Relaxed surfaces of SiS (Cmc21)

Miller indices refer to the conventional cell with roughly a = 3.3 Å, b = 15.4 Å, c = 4.0 Å. A slab's termination, or an adsorbate's site, needn't be the most stable one. Unless it was free, the lattice is the bulk crystal's, which may come from another functional.

A (010) slab (4 S and 4 Si atoms), relaxed in r2SCAN+D4:
8
Lattice="3.3133 0 0 0 3.9356 0 0 0 24.6115" pbc="T T F"
S 0 0.061 6.858
Si 1.657 3.934 8.229
Si 1.657 1.966 9.541
S 0 2.03 10.912
S 1.657 0.063 13.699
Si 0 3.934 15.071
Si 0 1.966 16.383
S 1.657 2.029 17.753
